Relaxed point defects in BCuS2 (P21)

Each is one defect in a periodic cell, named by the atoms that it adds and removes. Nearby atoms may have rearranged, and its site needn't be the most stable one. Unless it was free, the lattice is the bulk crystal's, which may come from another functional.

S in place of one Cu atom (B32Cu31S65, charge +1), loosely relaxed in r2SCAN:
128
Lattice="4.062 0 -11.4715 6.9773 -11.278 0.0003 -6.9773 -11.278 -0.0003" pbc="T T T"
S 0.821 -10.541 -11.28
S 4.703 -20.614 -11.146
B 4.956 -16.957 -11.058
S 4.773 -14.991 -11.135
B -2.146 -11.308 -11.111
B 4.966 -11.335 -11.108
S 4.8 -9.325 -11.142
B 4.984 -5.609 -11.08
S 4.754 -3.653 -11.137
Cu 1.486 -16.861 -11.036
Cu 8.391 -11.21 -11.026
Cu 1.492 -5.622 -11.032
S 1.644 -14.652 -10.852
S 8.586 -14.681 -10.844
S 8.582 -9.009 -10.848
S 1.791 -8.742 -10.77
S -1.87 -11.813 -9.195
S 5.119 -11.815 -9.177
S 5.116 -6.173 -9.17
Cu 4.931 -19.685 -9.063
S 5.112 -17.468 -9.149
Cu -2.051 -14.024 -9.052
Cu 4.92 -14.034 -9.061
S 1.299 -12.159 -9.052
Cu 4.931 -8.397 -9.062
B 1.461 -19.743 -8.967
S 1.285 -17.787 -9.006
B 1.466 -14.103 -8.962
S 8.263 -12.148 -9.004
S 1.282 -6.447 -8.951
B 1.459 -2.829 -8.965
B 1.48 -8.383 -8.847
S -0.124 -9.311 -8.35
S -0.142 -14.968 -8.345
S 6.823 -14.953 -8.328
S 6.836 -9.331 -8.332
B -0.215 -16.927 -8.213
B -0.193 -11.291 -8.244
B 6.754 -11.299 -8.222
Cu 3.154 -11.247 -8.172
B -0.229 -5.62 -8.175
Cu 3.178 -16.883 -8.131
Cu -3.786 -11.243 -8.136
Cu 3.208 -5.577 -8.114
S 3.035 -20.291 -7.964
S 3.039 -14.656 -7.967
S 3.036 -3.359 -7.963
S 3.052 -9 -7.926
S -0.401 -17.456 -6.315
Cu -0.604 -14.043 -6.283
Cu 6.375 -14.043 -6.266
S -0.404 -11.811 -6.343
S 6.556 -11.813 -6.338
Cu -0.594 -8.408 -6.276
Cu 6.384 -8.412 -6.275
S -0.407 -6.174 -6.296
B 2.833 -19.746 -6.102
S 2.792 -17.783 -6.093
B 2.821 -14.114 -6.105
S -4.195 -12.147 -6.1
S 2.767 -12.149 -6.124
B 2.84 -8.47 -6.068
S 2.792 -6.506 -6.088
B 2.827 -2.83 -6.099
S 1.292 -20.607 -5.377
B 1.251 -16.928 -5.37
S 1.286 -14.967 -5.375
B 1.237 -11.292 -5.374
B 8.205 -11.296 -5.411
S 1.29 -9.329 -5.368
B 1.255 -5.651 -5.362
S 1.29 -3.691 -5.376
Cu 4.672 -16.867 -5.18
S -2.499 -14.632 -5.152
Cu -2.309 -11.239 -5.189
Cu 4.644 -11.249 -5.207
Cu 4.677 -5.586 -5.186
S 4.472 -14.639 -5.15
S -2.497 -9.005 -5.15
S 4.484 -9.009 -5.136
S 0.987 -0.557 -3.567
S 1.038 -17.475 -3.501
S 1.02 -11.836 -3.506
S 1.05 -6.199 -3.502
Cu 0.855 -19.703 -3.365
Cu 0.869 -2.787 -3.351
B -2.686 -14.115 -3.255
Cu 0.893 -14.069 -3.339
B 4.274 -14.132 -3.254
B -2.678 -8.476 -3.258
B 4.284 -8.481 -3.252
Cu 0.887 -8.428 -3.336
S -2.783 -12.159 -3.105
S 4.189 -12.169 -3.148
S -2.753 -6.526 -3.121
S 4.219 -6.521 -3.124
B -4.436 -11.327 -2.573
B 2.614 -16.96 -2.493
B 2.596 -11.301 -2.502
S -4.232 -9.342 -2.514
S 2.784 -9.336 -2.456
B 2.619 -5.651 -2.497
Cu -0.841 -5.561 -2.451
S 2.783 -3.693 -2.471
Cu -0.856 -16.859 -2.408
S 2.78 -14.997 -2.446
Cu 6.091 -11.242 -2.421
S -1.034 -14.643 -2.305
Cu -0.863 -11.253 -2.341
S -1.033 -9.022 -2.291
S 5.924 -9.017 -2.296
S -1.048 -3.359 -2.302
S -4.762 -11.961 -0.743
S 2.467 -17.544 -0.602
S 2.47 -11.853 -0.627
S 2.481 -6.176 -0.61
B -0.9 -19.742 -0.394
Cu -4.322 -14.093 -0.409
B -0.835 -14.098 -0.393
Cu 2.61 -14.069 -0.413
Cu -4.287 -8.564 -0.403
B -0.736 -8.398 -0.432
Cu 2.619 -8.388 -0.431
S -0.617 -6.444 -0.362
B -0.903 -2.838 -0.387
S -0.676 -17.783 -0.327
S -0.662 -12.168 -0.278
S 6.19 -12.145 -0.325

S in place of one B atom (B31Cu32S65, charge +1), loosely relaxed in r2SCAN:
128
Lattice="4.062 0 -11.4715 6.9773 -11.278 0.0003 -6.9773 -11.278 -0.0003" pbc="T T T"
S -1.764 -11.467 -11.225
S 4.658 -20.231 -11.082
B 4.913 -16.874 -11.104
S 4.756 -14.917 -11.148
B 4.962 -11.265 -11.062
S 4.733 -9.305 -11.142
B 4.932 -5.663 -11.073
S 4.742 -3.679 -11.108
Cu 1.402 -16.812 -11.037
Cu 1.485 -11.254 -11.03
Cu 8.538 -11.183 -11.041
Cu 1.444 -5.61 -11.046
S 8.578 -14.669 -10.864
S 1.563 -9.019 -10.876
S 8.573 -8.951 -10.872
S 1.633 -14.623 -10.84
S 5.077 -17.413 -9.172
S 5.084 -11.802 -9.16
S 5.095 -6.186 -9.165
Cu 4.912 -14.014 -9.054
Cu 4.902 -8.398 -9.052
B 1.43 -19.719 -8.986
Cu 4.876 -19.621 -8.96
S 1.265 -17.774 -9.023
B 1.458 -14.105 -8.95
S 1.206 -12.162 -8.998
S 8.243 -12.146 -9.019
B 1.411 -8.491 -8.967
S 1.245 -6.523 -9.019
Cu 4.907 -2.857 -8.973
B 1.444 -2.835 -8.977
S -1.933 -11.984 -8.609
S 6.812 -14.962 -8.359
S -0.196 -9.381 -8.351
S 6.814 -9.322 -8.354
S -0.127 -15.001 -8.326
B -0.223 -16.941 -8.206
B 6.736 -11.278 -8.225
B -0.242 -5.644 -8.221
Cu 3.147 -16.874 -8.132
Cu -3.9 -11.196 -8.056
Cu 3.118 -11.245 -8.14
Cu 3.148 -5.625 -8.136
S 2.981 -20.268 -7.952
S 3.033 -14.642 -7.957
B -0.253 -11.354 -8.037
S 2.997 -9.018 -7.977
S 2.977 -3.41 -7.963
S -0.412 -17.458 -6.317
Cu 6.371 -14.042 -6.29
S 6.555 -11.811 -6.333
Cu -0.601 -8.419 -6.305
Cu 6.368 -8.408 -6.288
S -0.425 -6.18 -6.328
Cu -0.576 -14.073 -6.247
S -0.303 -11.832 -6.171
B 2.792 -19.737 -6.095
S 2.776 -17.781 -6.098
B 2.832 -14.113 -6.091
S -4.23 -12.164 -6.067
S 2.809 -12.148 -6.088
B 2.811 -8.475 -6.102
S 2.772 -6.517 -6.102
B 2.796 -2.848 -6.11
S 1.259 -20.604 -5.367
B 1.244 -16.931 -5.373
S 1.3 -14.974 -5.357
B 8.189 -11.293 -5.385
S 1.283 -9.325 -5.366
B 1.228 -5.664 -5.384
S 1.262 -3.7 -5.38
B 1.31 -11.286 -5.285
Cu -2.286 -11.183 -5.283
Cu 4.662 -16.871 -5.191
S -2.505 -14.653 -5.189
S 4.485 -14.639 -5.152
Cu 4.671 -11.224 -5.183
S -2.514 -8.977 -5.171
S 4.47 -8.994 -5.159
Cu 4.656 -5.604 -5.2
S 1.041 -17.464 -3.512
S 1.027 -6.201 -3.517
S 1.05 -0.557 -3.524
S 1.099 -11.821 -3.438
Cu 0.892 -19.699 -3.339
B -2.66 -14.117 -3.313
Cu 0.924 -14.05 -3.331
B 4.302 -14.113 -3.264
S -2.675 -12.143 -3.269
B -2.685 -8.465 -3.27
B 4.295 -8.463 -3.265
Cu 0.901 -8.429 -3.335
Cu 0.889 -2.784 -3.344
S 4.244 -12.145 -3.122
S -2.775 -6.513 -3.127
S 4.204 -6.51 -3.133
B -4.274 -11.292 -2.694
B 2.603 -16.906 -2.505
Cu -0.859 -16.809 -2.497
S 2.807 -14.951 -2.452
B 2.652 -11.269 -2.46
S -4.18 -9.353 -2.493
B 2.593 -5.662 -2.524
S 2.802 -3.702 -2.514
Cu -0.835 -11.196 -2.417
Cu 6.142 -11.176 -2.418
S 2.803 -9.313 -2.45
Cu -0.857 -5.61 -2.42
S -1.027 -14.606 -2.327
S -1.042 -8.991 -2.311
S 5.938 -8.949 -2.287
S -1.029 -3.398 -2.321
S -4.232 -12.023 -0.906
S 2.428 -17.438 -0.635
S 2.494 -11.805 -0.578
S 2.433 -6.183 -0.626
Cu -4.364 -14.184 -0.456
Cu -4.449 -8.398 -0.479
B -0.923 -19.546 -0.402
S -0.757 -17.613 -0.384
B -0.871 -14.085 -0.399
Cu 2.608 -14.016 -0.422
S 6.261 -12.222 -0.401
B -0.905 -8.472 -0.393
Cu 2.573 -8.389 -0.427
B -0.902 -2.903 -0.421
S -0.658 -12.119 -0.338
S -0.704 -6.5 -0.328

Cu in place of one S atom (B32Cu33S63, charge +1), relaxed in r2SCAN:
128
Lattice="4.062 0 -11.4715 6.9773 -11.278 0.0003 -6.9773 -11.278 -0.0003" pbc="T T T"
S 4.757 -20.592 -11.097
Cu 1.462 -16.87 -11.054
B 4.955 -16.928 -11.073
S 4.76 -14.96 -11.134
B -2.02 -11.284 -11.069
B 4.95 -11.29 -11.079
Cu 8.444 -11.224 -11.057
S 4.756 -9.32 -11.143
B 4.956 -5.653 -11.083
Cu 1.47 -5.587 -11.058
S 4.758 -3.685 -11.131
Cu 1.468 -11.239 -11.029
S 8.605 -14.651 -10.851
S 8.588 -9.011 -10.864
S 1.623 -14.657 -10.845
S 1.623 -9.025 -10.824
S 5.129 -17.463 -9.158
S 5.114 -11.817 -9.163
S 5.116 -6.183 -9.165
Cu -2.04 -14.028 -9.055
Cu 4.93 -14.032 -9.055
S -1.845 -11.809 -9.15
Cu 4.935 -8.399 -9.083
B 1.456 -19.746 -8.977
S 1.282 -17.788 -9.012
B 1.479 -14.119 -8.964
S 1.302 -12.15 -8.988
S 8.268 -12.138 -9.015
Cu -1.997 -8.419 -8.988
B 1.504 -8.444 -8.953
S 1.309 -6.493 -9.011
B 1.473 -2.818 -8.974
S -0.134 -14.971 -8.338
S 6.846 -14.962 -8.349
S 6.835 -9.336 -8.339
B -0.213 -16.935 -8.206
B -0.201 -11.314 -8.192
B 6.765 -11.297 -8.212
S -0.078 -9.328 -8.214
B -0.197 -5.637 -8.225
Cu 3.185 -16.896 -8.134
Cu -3.786 -11.241 -8.131
Cu 3.201 -11.227 -8.099
Cu 3.197 -5.563 -8.146
S 3.03 -20.294 -7.961
S 3.052 -14.669 -7.967
S 3.044 -3.35 -7.964
S 3.055 -8.99 -7.926
Cu -0.854 -8.285 -6.376
S -0.402 -17.46 -6.308
Cu -0.601 -14.07 -6.273
Cu 6.38 -14.05 -6.279
S -0.393 -11.814 -6.282
S 6.576 -11.82 -6.314
Cu 6.393 -8.411 -6.274
S -0.37 -6.14 -6.318
B 2.804 -19.76 -6.098
S 2.785 -17.797 -6.091
B 2.86 -14.151 -6.103
S 2.789 -12.193 -6.081
S -4.193 -12.14 -6.093
B 2.914 -8.373 -6.099
S 2.833 -6.456 -6.109
B 2.833 -2.818 -6.099
Cu 1.189 -9.379 -5.585
S 1.283 -20.614 -5.359
B 1.25 -16.938 -5.358
S 1.309 -14.975 -5.362
B 8.223 -11.296 -5.355
B 1.288 -5.62 -5.374
S 1.301 -3.671 -5.368
B 1.251 -11.465 -5.338
Cu 4.681 -16.889 -5.187
Cu -2.306 -11.248 -5.172
Cu 4.673 -11.224 -5.198
Cu 4.695 -5.554 -5.17
S 4.497 -14.66 -5.143
S -2.494 -14.615 -5.141
S -2.53 -9.026 -5.127
S 4.48 -8.986 -5.149
S 1.043 -17.477 -3.495
S 1.034 -11.849 -3.491
S 1.05 -6.181 -3.527
S 1.037 -0.559 -3.489
Cu 0.882 -19.707 -3.327
Cu 0.897 -14.089 -3.307
B 4.295 -8.466 -3.257
Cu 0.868 -8.389 -3.327
Cu 0.903 -2.788 -3.324
B -2.686 -14.113 -3.24
B 4.305 -14.122 -3.249
B -2.705 -8.471 -3.235
S -2.77 -12.157 -3.108
S 4.222 -12.159 -3.128
S -2.761 -6.521 -3.119
S 4.222 -6.511 -3.122
S 2.741 -9.337 -2.553
B 2.611 -16.936 -2.487
B -4.375 -11.292 -2.479
B 2.614 -11.309 -2.5
B 2.619 -5.652 -2.491
Cu -0.849 -16.857 -2.409
S 2.807 -14.975 -2.447
Cu -0.856 -11.232 -2.405
Cu 6.121 -11.221 -2.398
S -4.198 -9.328 -2.433
Cu -0.845 -5.582 -2.419
S 2.796 -3.695 -2.444
S -1.037 -14.642 -2.287
S -1.056 -9.017 -2.305
S 5.93 -9.006 -2.287
S -1.025 -3.363 -2.293
S 2.456 -17.482 -0.607
S -4.519 -11.838 -0.598
S 2.458 -11.833 -0.617
S 2.457 -6.215 -0.618
Cu 2.603 -8.445 -0.483
B -0.873 -19.74 -0.371
Cu -4.37 -14.051 -0.404
B -0.871 -14.111 -0.374
Cu 2.61 -14.046 -0.411
B -0.871 -8.467 -0.374
Cu -4.37 -8.418 -0.386
B -0.866 -2.828 -0.379
S -0.675 -17.775 -0.319
S -0.678 -12.14 -0.318
S 6.306 -12.135 -0.314
S -0.676 -6.5 -0.332

Cu in place of one S atom (B32Cu33S63, charge -1), relaxed in r2SCAN:
128
Lattice="4.062 0 -11.4715 6.9773 -11.278 0.0003 -6.9773 -11.278 -0.0003" pbc="T T T"
S 4.743 -9.311 -11.157
S 4.739 -20.594 -11.132
Cu 1.452 -16.863 -11.066
B 4.943 -16.925 -11.069
S 4.744 -14.951 -11.133
B -2.039 -11.283 -11.076
B 4.925 -11.283 -11.077
Cu 8.43 -11.218 -11.067
Cu 1.461 -5.58 -11.058
B 4.942 -5.649 -11.098
S 4.742 -3.677 -11.148
Cu 1.442 -11.231 -11.013
S 8.586 -14.641 -10.856
S 8.572 -9.005 -10.879
S 1.612 -14.647 -10.846
S 1.611 -9.017 -10.829
S 5.114 -17.47 -9.159
S -1.874 -11.803 -9.169
S 5.1 -6.182 -9.187
Cu -2.05 -14.023 -9.07
S 5.066 -11.792 -9.149
Cu 4.917 -8.401 -9.082
B 1.457 -19.75 -8.984
S 1.274 -17.795 -9.027
B 1.465 -14.111 -8.959
Cu 4.915 -14.013 -9.046
S 1.278 -12.14 -8.972
S 8.227 -12.125 -9.019
Cu -1.975 -8.427 -9.048
S 1.281 -6.489 -9.017
B 1.446 -2.801 -8.975
B 1.471 -8.452 -8.934
S -0.149 -14.99 -8.36
S 6.826 -14.957 -8.344
S 6.828 -9.322 -8.346
B -0.222 -16.943 -8.226
B -0.239 -11.311 -8.16
B 6.726 -11.28 -8.212
S -0.102 -9.319 -8.177
B -0.215 -5.647 -8.203
Cu 3.183 -5.52 -8.219
Cu 3.171 -16.909 -8.148
Cu -3.816 -11.237 -8.143
S 3.048 -20.285 -7.984
S 3.035 -14.691 -7.981
Cu 3.152 -11.184 -7.998
S 3.022 -3.309 -7.974
S 3.036 -8.917 -7.907
S -0.4 -17.481 -6.324
Cu -0.624 -14.141 -6.304
Cu 6.349 -14.009 -6.289
S -0.484 -11.922 -6.32
S 6.524 -11.777 -6.312
Cu 6.398 -8.427 -6.262
S -0.356 -6.18 -6.316
B 2.855 -19.756 -6.11
S 2.801 -17.797 -6.099
B 2.834 -14.19 -6.106
S 2.67 -12.285 -6.06
S -4.218 -12.114 -6.095
B 2.852 -8.135 -6.088
S 2.87 -6.282 -6.141
B 2.809 -2.788 -6.094
Cu -0.365 -8.447 -6.031
Cu 1.676 -9.59 -5.583
S 1.312 -20.6 -5.371
B 1.251 -16.962 -5.373
S 1.293 -15.024 -5.375
B 8.199 -11.274 -5.365
B 1.275 -5.557 -5.389
S 1.266 -3.618 -5.373
B 1.127 -11.454 -5.343
Cu 4.502 -11.174 -5.278
Cu 4.712 -16.906 -5.184
S 4.488 -14.679 -5.152
Cu -2.317 -11.211 -5.189
S 4.451 -8.908 -5.174
S -2.521 -14.6 -5.128
S -2.462 -8.985 -5.147
Cu 4.75 -5.536 -5.138
Cu 0.86 -8.435 -3.668
S 1.054 -6.171 -3.55
S 1.037 -17.49 -3.5
S 0.974 -11.923 -3.477
S 1.011 -0.525 -3.494
Cu 0.869 -19.71 -3.331
Cu 0.888 -14.136 -3.309
B 4.278 -14.116 -3.272
B -2.684 -8.486 -3.257
B 4.254 -8.466 -3.276
Cu 0.873 -2.75 -3.326
B -2.708 -14.088 -3.243
S 4.171 -12.151 -3.159
S -2.781 -12.13 -3.116
S -2.766 -6.526 -3.116
S 4.201 -6.503 -3.119
S 2.682 -9.328 -2.594
B 2.61 -16.944 -2.495
S 2.796 -14.989 -2.452
B -4.386 -11.274 -2.487
B 2.537 -11.318 -2.528
Cu -0.837 -5.571 -2.458
B 2.592 -5.637 -2.511
S 2.767 -3.671 -2.453
Cu -0.858 -16.856 -2.424
Cu -0.867 -11.201 -2.401
Cu 6.066 -11.224 -2.409
S -4.193 -9.322 -2.446
S -1.063 -14.641 -2.288
S -1.022 -8.986 -2.338
S 5.898 -9.004 -2.304
S -1.049 -3.352 -2.306
S 2.444 -17.478 -0.608
S -4.537 -11.829 -0.607
S 2.434 -11.823 -0.621
S 2.439 -6.205 -0.635
Cu 2.588 -8.445 -0.517
B -0.891 -19.742 -0.393
B -0.887 -14.102 -0.383
Cu -4.375 -14.042 -0.407
Cu 2.594 -14.038 -0.424
B -0.883 -8.464 -0.405
Cu -4.375 -8.414 -0.394
S -0.689 -6.488 -0.357
B -0.888 -2.824 -0.394
S -0.684 -17.773 -0.329
S -0.705 -12.131 -0.312
S 6.285 -12.133 -0.33

Cu in place of one S atom (B32Cu33S63, charge -3), loosely relaxed in r2SCAN:
128
Lattice="4.062 0 -11.4715 6.9773 -11.278 0.0003 -6.9773 -11.278 -0.0003" pbc="T T T"
Cu 1.498 -10.816 -11.452
S 4.508 -9.53 -11.374
S 4.78 -20.571 -11.183
S 4.794 -15.073 -11.108
B 4.948 -11.395 -11.08
B -2.032 -11.227 -11.079
B 4.912 -5.487 -11.067
S 4.791 -3.55 -11.096
B 5.019 -17.031 -11.049
Cu 1.48 -16.902 -11.034
Cu 8.424 -11.199 -11.033
Cu 1.487 -5.662 -11.049
S 8.521 -8.986 -10.87
S 1.626 -14.697 -10.826
S 8.62 -14.672 -10.815
Cu 2.459 -8.644 -10.583
Cu 4.823 -8.382 -9.355
S -1.86 -11.772 -9.158
S 5.11 -6.133 -9.154
Cu 4.942 -19.711 -9.072
S 5.132 -17.494 -9.118
S 1.283 -12.079 -9.099
S 5.091 -11.834 -9.137
S 1.264 -17.773 -8.986
Cu 4.926 -14.063 -9.041
Cu -2.062 -13.981 -8.984
B 1.461 -14.049 -8.982
S 8.233 -12.138 -9.002
B 8.368 -8.461 -8.997
S 1.261 -6.515 -8.968
B 1.455 -2.83 -8.954
B 1.569 -8.432 -8.836
S -0.097 -9.315 -8.361
S 6.735 -9.305 -8.385
S 6.832 -14.966 -8.304
S -0.142 -14.934 -8.326
B -0.243 -16.911 -8.2
B 6.719 -11.277 -8.217
B -0.183 -11.234 -8.236
Cu 3.19 -16.858 -8.136
Cu -3.809 -11.235 -8.143
Cu 3.148 -11.167 -8.138
B -0.193 -5.645 -8.148
Cu 3.166 -5.617 -8.1
S 2.967 -20.278 -8.03
S 3.021 -14.62 -7.951
S 3.028 -3.375 -7.938
S 3.082 -8.944 -7.806
S -0.417 -17.435 -6.297
Cu -0.609 -14.02 -6.267
Cu 6.359 -14.03 -6.253
S -0.388 -11.799 -6.314
S 6.549 -11.799 -6.312
Cu -0.607 -8.423 -6.33
Cu 6.356 -8.395 -6.275
S -0.401 -6.176 -6.263
B 2.779 -19.737 -6.182
S 2.765 -17.766 -6.101
B 2.811 -14.089 -6.081
S -4.229 -12.149 -6.105
S 2.76 -12.129 -6.089
B 2.81 -2.827 -6.084
B 2.875 -8.481 -5.977
S 2.78 -6.501 -6.039
S 1.258 -20.596 -5.401
B 1.235 -16.917 -5.352
B 8.196 -11.282 -5.372
S 1.288 -9.317 -5.35
S 1.276 -14.95 -5.35
B 1.232 -11.271 -5.32
Cu -2.323 -11.236 -5.254
S -2.569 -8.996 -5.313
B 1.254 -5.642 -5.31
S 1.278 -3.674 -5.347
Cu 4.665 -16.865 -5.168
Cu 4.655 -11.229 -5.169
Cu 4.663 -5.584 -5.159
S -2.505 -14.63 -5.136
S 4.463 -14.632 -5.13
S 4.498 -8.992 -5.041
S 1.037 -17.472 -3.491
S 1.018 -0.543 -3.508
S 0.996 -11.81 -3.439
B -2.692 -8.494 -3.448
S 1.04 -6.141 -3.446
Cu 0.876 -19.702 -3.336
Cu 0.885 -14.045 -3.304
Cu 0.998 -8.346 -3.342
Cu 0.874 -2.776 -3.312
B -2.687 -14.111 -3.234
B 4.28 -14.126 -3.217
S -2.783 -12.155 -3.154
B 4.303 -8.483 -3.173
S 4.196 -12.162 -3.108
S -2.764 -6.533 -3.13
S 4.209 -6.516 -3.082
S -1.035 -9.019 -2.744
B 2.613 -16.955 -2.46
B -4.383 -11.266 -2.516
B 2.585 -11.31 -2.46
S -4.185 -9.321 -2.53
Cu -0.853 -16.888 -2.382
S 2.776 -14.988 -2.427
Cu 6.109 -11.217 -2.405
S 2.785 -9.337 -2.401
B 2.614 -5.631 -2.434
S 2.791 -3.663 -2.424
S -1.035 -14.677 -2.288
S 5.939 -9 -2.256
Cu -0.879 -5.607 -2.305
S -1.045 -3.364 -2.267
Cu -1.035 -11.244 -2.153
B -1.307 -9.483 -0.914
S 2.494 -17.603 -0.618
S 2.47 -11.897 -0.593
S -4.512 -11.771 -0.608
Cu -3.295 -8.484 -0.638
S 2.447 -6.152 -0.572
Cu 2.633 -14.111 -0.377
Cu -4.32 -13.972 -0.399
Cu 2.388 -8.394 -0.366
B -0.868 -2.787 -0.351
B -0.881 -19.766 -0.343
S -0.657 -17.809 -0.291
B -0.819 -14.208 -0.315
S 6.283 -12.1 -0.311
S -0.654 -12.355 -0.191
S -0.586 -6.42 -0.242

Cu in place of one S atom (B32Cu33S63, charge -2, atomic moments summing to 0.5 μB), relaxed in r2SCAN:
128
Lattice="4.062 0 -11.4715 6.9773 -11.278 0.0003 -6.9773 -11.278 -0.0003" pbc="T T T"
S 4.737 -9.31 -11.179
S 4.734 -20.592 -11.119
Cu 1.455 -16.86 -11.067
B 4.947 -16.929 -11.067
S 4.748 -14.952 -11.139
B -2.037 -11.279 -11.07
B 4.926 -11.273 -11.087
Cu 8.431 -11.216 -11.07
B 4.941 -5.645 -11.1
S 4.743 -3.675 -11.148
Cu 1.442 -11.227 -11.009
Cu 1.464 -5.586 -11.048
S 8.587 -14.643 -10.859
S 8.561 -9 -10.891
S 1.616 -14.643 -10.848
S 1.599 -9.013 -10.792
S 5.115 -17.473 -9.157
S -1.868 -11.795 -9.165
S 5.069 -11.789 -9.157
S 5.103 -6.173 -9.191
Cu -2.047 -14.016 -9.07
Cu 4.917 -14.011 -9.052
Cu 4.917 -8.39 -9.108
S 1.272 -17.797 -9.03
B 1.47 -14.103 -8.959
S 1.28 -12.137 -8.968
S 8.233 -12.122 -9.02
B 8.426 -8.475 -8.988
Cu -1.967 -8.433 -9.026
S 1.279 -6.494 -9.007
B 1.449 -2.797 -8.979
B 1.471 -8.465 -8.9
S -0.145 -14.984 -8.363
S 6.83 -14.951 -8.351
S 6.82 -9.319 -8.351
B -0.22 -16.937 -8.23
B 6.728 -11.278 -8.216
B -0.212 -5.645 -8.195
Cu 3.185 -5.524 -8.206
Cu 3.169 -16.917 -8.146
B -0.229 -11.292 -8.14
Cu -3.81 -11.232 -8.141
S -0.1 -9.313 -8.11
S 3.031 -20.283 -7.98
S 3.039 -14.698 -7.985
Cu 3.159 -11.187 -7.999
S 3.025 -3.309 -7.976
S 3.063 -8.921 -7.927
S -0.401 -17.469 -6.328
Cu -0.617 -14.134 -6.309
Cu 6.361 -14.016 -6.291
S -0.473 -11.92 -6.315
S 6.528 -11.784 -6.317
Cu 6.407 -8.41 -6.266
S -0.354 -6.176 -6.322
B 2.824 -19.763 -6.1
S 2.792 -17.801 -6.094
B 2.846 -14.194 -6.11
S 2.682 -12.293 -6.063
S -4.215 -12.112 -6.092
B 2.884 -8.204 -6.101
S 2.877 -6.326 -6.145
B 2.813 -2.788 -6.096
Cu -0.401 -8.412 -5.924
Cu 1.616 -9.566 -5.544
S 1.284 -20.6 -5.368
B 1.25 -16.956 -5.376
S 1.298 -15.022 -5.377
B 1.15 -11.453 -5.35
B 8.195 -11.272 -5.368
B 1.289 -5.583 -5.393
S 1.278 -3.633 -5.378
Cu 4.513 -11.184 -5.281
Cu 4.717 -16.916 -5.184
S 4.498 -14.687 -5.153
Cu -2.307 -11.203 -5.189
S -2.491 -8.982 -5.152
S 4.49 -8.918 -5.188
Cu 4.736 -5.534 -5.151
S -2.515 -14.597 -5.132
Cu 0.756 -8.421 -3.671
S 1.035 -17.489 -3.5
S 0.984 -11.922 -3.486
S 1.063 -6.177 -3.547
S 1.012 -0.533 -3.497
Cu 0.864 -19.709 -3.325
Cu 0.893 -14.133 -3.309
B 4.283 -14.118 -3.275
B -2.686 -8.495 -3.26
B 4.253 -8.475 -3.3
Cu 0.879 -2.761 -3.331
B -2.703 -14.082 -3.245
S 4.174 -12.154 -3.16
S -2.779 -12.126 -3.117
S -2.768 -6.529 -3.116
S 4.202 -6.508 -3.126
S 2.663 -9.322 -2.634
B 2.613 -16.944 -2.498
S 2.799 -14.989 -2.452
B -4.386 -11.273 -2.488
B 2.538 -11.305 -2.544
Cu -0.833 -5.583 -2.455
B 2.591 -5.637 -2.52
S 2.777 -3.665 -2.453
Cu -0.861 -16.857 -2.425
Cu -0.862 -11.194 -2.418
Cu 6.072 -11.228 -2.41
S -4.199 -9.324 -2.443
S -1.059 -14.641 -2.291
S -1.031 -8.982 -2.328
S 5.894 -9.008 -2.303
S -1.045 -3.358 -2.306
S 2.447 -17.48 -0.608
S -4.537 -11.826 -0.606
S 2.435 -11.812 -0.627
S 2.442 -6.194 -0.64
Cu 2.578 -8.434 -0.549
B -0.897 -19.747 -0.394
B -0.884 -14.097 -0.386
Cu -4.373 -14.039 -0.409
Cu 2.595 -14.028 -0.427
B -0.915 -8.47 -0.392
Cu -4.375 -8.421 -0.385
S -0.691 -6.495 -0.351
B -0.887 -2.824 -0.397
S -0.681 -17.775 -0.329
S -0.706 -12.128 -0.318
S 6.289 -12.133 -0.329
